Relaxed structures from a DFT study of gaseous CF2ICF2I; name: tetrafluoro-1,2-diiodoethane

They can include metastable forms and fragments. An ion may have rearranged or come apart. Learned potentials proposed many of the starting structures.

The neutral form of the molecule with SMILES IC(F)(F)C(F)(F)I (2 C, 4 F and 2 I atoms, singlet), relaxed in ωB97X-D3(BJ):
8
pbc="F F F"
I 2.194 -1.236 0.059
C 0.713 0.296 -0.049
F 0.836 0.956 -1.209
F 0.895 1.167 0.954
C -0.713 -0.296 0.048
F -0.835 -0.96 1.207
F -0.897 -1.165 -0.957
I -2.194 1.237 -0.054

The cation of the molecule with SMILES IC(F)(F)C(F)(F)I (2 C, 4 F and 2 I atoms, charge +1, doublet), relaxed in ωB97X-D3(BJ):
8
pbc="F F F"
I 1.805 1.08 -0.989
C 0.695 -0.246 0.341
F 0.804 0.199 1.578
F 1.148 -1.477 0.25
C -0.786 -0.145 -0.144
F -1.624 -0.562 0.78
F -0.951 -0.825 -1.262
I -1.091 1.976 -0.556

The anion of the molecule with SMILES IC(F)(F)C(F)(F)I (2 C, 4 F and 2 I atoms, charge -1, doublet), relaxed in ωB97X-D3(BJ):
8
pbc="F F F"
I 2.931 -1.052 -0.164
C -0.337 0.549 -0.915
F -0.3 -0.244 -1.968
F 0.374 1.649 -1.071
C -1.048 0.29 0.165
F -1.793 -0.789 0.302
F -1.122 1.107 1.197
I 1.294 -1.511 2.454

The neutral form of the molecule with SMILES F[C](I)C(F)(F)I (2 C, 3 F and 2 I atoms, doublet), relaxed in ωB97X-D3(BJ):
7
pbc="F F F"
F 1.581 -0.627 0.777
C 0.858 -0.162 -0.233
I 1.663 1.377 -1.305
C -0.613 -0.252 -0.01
F -0.948 -1.496 0.379
F -1.279 0.034 -1.14
I -1.262 1.127 1.532

The cation of the molecule with SMILES F[C](I)C(F)(F)I (2 C, 3 F and 2 I atoms, charge +1, singlet), relaxed in ωB97X-D3(BJ):
7
pbc="F F F"
F 1.561 -0.666 0.651
C 0.806 0.026 -0.105
I 1.603 1.351 -1.359
C -0.665 -0.283 -0.006
F -0.885 -1.542 0.33
F -1.323 0.035 -1.109
I -1.097 1.078 1.597

The anion of the molecule with SMILES F[C](I)C(F)(F)I (2 C, 3 F and 2 I atoms, charge -1, singlet), relaxed in ωB97X-D3(BJ):
7
pbc="F F F"
F 1.389 -1.304 0.359
C 0.786 -0.262 -0.233
I 1.891 1.453 -0.395
C -0.478 -0.359 -0.601
F -1.201 -1.449 -0.447
F -1.149 0.593 -1.206
I -1.238 1.328 2.522
